Relaxed surfaces of CaIrSn2 (Immm)

Miller indices refer to the conventional cell with roughly a = 4.6 Å, b = 9.4 Å, c = 16.9 Å. A slab's termination, or an adsorbate's site, needn't be the most stable one. Unless it was free, the lattice is the bulk crystal's, which may come from another functional.

A (001) slab (8 Ca, 8 Ir and 16 Sn atoms), relaxed in RPBE:
32
Lattice="9.4417 0 0 0 9.7871 0 0 0 23.656" pbc="T T F"
Ca 0.148 2.331 8.112
Ca 0.148 7.456 8.112
Sn 2.265 0 8.891
Sn 7.176 0 8.939
Sn 7.411 4.894 8.91
Sn 2.133 4.894 9.16
Ir 7.203 2.426 9.958
Ir 7.203 7.361 9.958
Ir 2.321 2.328 10.207
Ir 2.321 7.459 10.207
Sn 4.752 3.307 10.686
Sn 4.752 6.48 10.686
Ca 4.564 0 11.023
Sn 0.022 3.352 11.149
Sn 0.022 6.435 11.149
Ca 0.126 0 11.225
Ca 6.955 4.894 12.431
Sn 7.059 1.541 12.507
Sn 7.059 8.246 12.507
Ca 2.517 4.894 12.633
Sn 2.329 1.586 12.97
Sn 2.329 8.201 12.97
Ir 4.76 2.566 13.449
Ir 4.76 7.222 13.449
Ir 9.32 2.468 13.698
Ir 9.32 7.32 13.698
Sn 4.948 0 14.496
Sn 9.112 0 14.746
Sn 9.347 4.894 14.717
Sn 4.816 4.894 14.765
Ca 6.933 2.563 15.544
Ca 6.933 7.225 15.544

A (001) slab with C added as an adsorbate (1 C, 8 Ca, 8 Ir and 16 Sn atoms), relaxed in RPBE with the first 16 atoms held:
33
Lattice="9.4417 0 0 0 9.7871 0 0 0 23.656" pbc="T T F"
Ca 0.148 2.331 6.862
Ca 0.148 7.456 6.862
Sn 2.265 0 7.641
Sn 7.176 0 7.689
Sn 7.411 4.894 7.66
Sn 2.133 4.894 7.91
Ir 7.203 2.426 8.708
Ir 7.203 7.361 8.708
Ir 2.321 2.328 8.957
Ir 2.321 7.459 8.957
Sn 4.752 3.307 9.436
Sn 4.752 6.48 9.436
Ca 4.564 0 9.773
Sn 0.022 3.352 9.899
Sn 0.022 6.435 9.899
Ca 0.126 0 9.975
Sn 7.069 1.538 11.26
Ca 6.981 4.893 11.253
Sn 7.071 8.242 11.263
Ca 2.427 4.893 11.567
Sn 2.322 1.584 11.716
Sn 2.321 8.2 11.717
Ir 4.74 2.53 12.136
Ir 4.74 7.255 12.136
Ir 9.336 2.427 12.435
Ir 9.337 7.349 12.438
Sn 4.913 9.785 13.253
Sn 4.902 4.892 13.54
Sn 9.175 9.782 13.509
Sn 9.123 4.888 13.604
C 6.993 4.889 14.19
Ca 6.937 2.497 14.377
Ca 6.938 7.277 14.38

A (001) slab with C added as an adsorbate (1 C, 8 Ca, 8 Ir and 16 Sn atoms), relaxed in RPBE with the first 16 atoms held:
33
Lattice="9.4417 0 0 0 9.7871 0 0 0 23.656" pbc="T T F"
Ca 0.148 2.331 6.862
Ca 0.148 7.456 6.862
Sn 2.265 0 7.641
Sn 7.176 0 7.689
Sn 7.411 4.894 7.66
Sn 2.133 4.894 7.91
Ir 7.203 2.426 8.708
Ir 7.203 7.361 8.708
Ir 2.321 2.328 8.957
Ir 2.321 7.459 8.957
Sn 4.752 3.307 9.436
Sn 4.752 6.48 9.436
Ca 4.564 0 9.773
Sn 0.022 3.352 9.899
Sn 0.022 6.435 9.899
Ca 0.126 0 9.975
Ca 6.958 4.894 11.188
Sn 7.05 1.577 11.266
Sn 7.05 8.21 11.266
Ca 2.504 4.894 11.362
Sn 2.306 1.585 11.771
Sn 2.306 8.202 11.771
Ir 4.735 2.585 12.198
Ir 4.735 7.202 12.198
Ir 9.304 2.486 12.453
Ir 9.304 7.301 12.453
Sn 5.082 0 13.339
Sn 4.798 4.894 13.513
Sn 9.347 4.894 13.46
Sn 8.848 0 13.564
Ca 6.904 2.434 14.491
Ca 6.904 7.353 14.491
C 6.87 0 14.64

A (001) slab with C added as an adsorbate (1 C, 8 Ca, 8 Ir and 16 Sn atoms), relaxed in RPBE with the first 16 atoms held:
33
Lattice="9.4417 0 0 0 9.7871 0 0 0 23.656" pbc="T T F"
Ca 0.148 2.331 6.862
Ca 0.148 7.456 6.862
Sn 2.265 0 7.641
Sn 7.176 0 7.689
Sn 7.411 4.894 7.66
Sn 2.133 4.894 7.91
Ir 7.203 2.426 8.708
Ir 7.203 7.361 8.708
Ir 2.321 2.328 8.957
Ir 2.321 7.459 8.957
Sn 4.752 3.307 9.436
Sn 4.752 6.48 9.436
Ca 4.564 0 9.773
Sn 0.022 3.352 9.899
Sn 0.022 6.435 9.899
Ca 0.126 0 9.975
Sn 7.095 1.538 11.248
Sn 7.097 8.261 11.243
Ca 6.804 4.939 11.434
Ca 2.675 4.893 11.635
Sn 2.257 1.563 11.705
Sn 2.324 8.22 11.717
Ir 4.718 2.499 12.1
Ir 4.771 7.341 12.152
Ir 9.332 7.378 12.439
Ir 9.291 2.543 12.464
C 4.77 4.044 13.128
Sn 5.038 0.006 13.243
Sn 9.1 0.095 13.502
Sn 9.418 4.952 13.525
Ca 6.796 2.84 14.295
Sn 4.442 5.722 14.384
Ca 7.12 7.391 14.387

A (001) slab with CH3 added as an adsorbate (1 C, 8 Ca, 3 H, 8 Ir and 16 Sn atoms), relaxed in RPBE with the first 16 atoms held:
36
Lattice="9.4417 0 0 0 9.7871 0 0 0 23.656" pbc="T T F"
Ca 0.148 2.331 6.862
Ca 0.148 7.456 6.862
Sn 2.265 0 7.641
Sn 7.176 0 7.689
Sn 7.411 4.894 7.66
Sn 2.133 4.894 7.91
Ir 7.203 2.426 8.708
Ir 7.203 7.361 8.708
Ir 2.321 2.328 8.957
Ir 2.321 7.459 8.957
Sn 4.752 3.307 9.436
Sn 4.752 6.48 9.436
Ca 4.564 0 9.773
Sn 0.022 3.352 9.899
Sn 0.022 6.435 9.899
Ca 0.126 0 9.975
Ca 6.954 4.893 11.167
Sn 7.062 1.535 11.252
Ca 2.524 4.894 11.33
Sn 7.062 8.252 11.252
Sn 2.334 1.577 11.725
Sn 2.334 8.211 11.726
Ir 4.779 2.553 12.243
Ir 4.779 7.235 12.244
Ir 9.322 2.472 12.45
Ir 9.322 7.315 12.45
Sn 4.944 0 13.257
Sn 9.405 4.893 13.428
Sn 9.082 0 13.493
Sn 4.72 4.893 13.479
Ca 6.928 2.557 14.294
Ca 6.926 7.23 14.295
C 5.739 4.891 15.68
H 6.841 4.886 15.824
H 5.326 4.022 16.221
H 5.336 5.767 16.219

A (001) slab with CH3 added as an adsorbate (1 C, 8 Ca, 3 H, 8 Ir and 16 Sn atoms), relaxed in RPBE with the first 16 atoms held:
36
Lattice="9.4417 0 0 0 9.7871 0 0 0 23.656" pbc="T T F"
Ca 0.148 2.331 6.862
Ca 0.148 7.456 6.862
Sn 2.265 0 7.641
Sn 7.176 0 7.689
Sn 7.411 4.894 7.66
Sn 2.133 4.894 7.91
Ir 7.203 2.426 8.708
Ir 7.203 7.361 8.708
Ir 2.321 2.328 8.957
Ir 2.321 7.459 8.957
Sn 4.752 3.307 9.436
Sn 4.752 6.48 9.436
Ca 4.564 0 9.773
Sn 0.022 3.352 9.899
Sn 0.022 6.435 9.899
Ca 0.126 0 9.975
Ca 7.017 4.894 11.208
Sn 7.061 1.541 11.257
Sn 7.063 8.247 11.256
Ca 2.43 4.892 11.444
Sn 2.311 1.583 11.715
Sn 2.312 8.203 11.714
Ir 4.742 2.563 12.174
Ir 4.745 7.228 12.174
Ir 9.292 2.468 12.485
Ir 9.294 7.318 12.486
Sn 4.968 0.003 13.227
Sn 9.172 -0.001 13.462
Sn 4.816 4.895 13.466
Sn 9.339 4.893 13.602
Ca 6.941 2.6 14.302
Ca 6.94 7.192 14.3
C 8.815 4.879 15.884
H 8.289 3.983 16.266
H 8.278 5.76 16.283
H 0.362 4.879 16.367
